Computed properties of BSnN2Cl (I-4m2)

This crystal was derived from BZrN2Cl (I-4m2; itself a randomly generated crystal) by replacing Zr by Sn.

Structure relaxed by PBEsol in the program VASP. Also run on that structure: G0W0@PBE (VASP). Relaxed separately: the machine-learned potential PET-MAD-S 1.6 and r2SCAN (GPAW).

Computing times, on virtual CPUs of a shared Intel Xeon server
Method | k-points | One run
PBEsol (VASP) | 7×7×7 | not given
r2SCAN (GPAW) | 7×7×7 | 3.4 min on 2 CPUs
HSEsol (VASP) | 4×4×4 | not given
G0W0@PBE (VASP) | 3×3×3 | not given
PET-MAD-S 1.6 | n/a | under 1 s on 1 CPU
One run is the wall time to compute the 5-atom cell from scratch, at fixed geometry with those k-points, plus any analysis of its bands, orbitals and charges, which differs between methods.

A machine-learned potential finds that this structure, once disturbed, distorts and gains at least 11 meV per atom. The G0W0@PBE gap is rough, as its k-mesh is coarse.

The crystal is tetragonal (I-4m2). Its primitive cell in extended XYZ format, in Å:
5
Lattice="0 -3.8589 0 -3.8589 0 0 1.9294 1.9294 -4.4924" pbc="T T T"
B -1.929 -1.929 0
N -1.929 -1.929 -1.356
N 0 0 -3.136
Cl 0 0 0
Sn -1.929 0 -2.246

Sn has 4 Cl at 2.96 and 4 N at 2.12 Å; B has 4 Cl at 2.73 and 2 N at 1.36 Å.

At 0 K, PBEsol finds it unstable against strain.

Property | Method and value
Band gap (eV) | PBEsol gives 0.92, G0W0@PBE gives 2.04, r2SCAN gives 1.42
Formation energy (eV/atom) | PBEsol gives −0.302, PET-MAD-S 1.6 gives −0.319, r2SCAN gives −0.330
Volume per atom (Å³) | PBEsol gives 13.38, PET-MAD-S 1.6 gives 13.44, r2SCAN gives 13.41
Mean static permittivity | PBEsol gives 17.2
Harmonic-mean electron mass (m_e) | PBEsol gives 0.239, r2SCAN gives 0.269
Mean electronic permittivity | PBEsol gives 6.65

In PBEsol the gap is indirect; the valence edge is mainly N p and Cl p; the conduction edge is mainly Sn s and N s.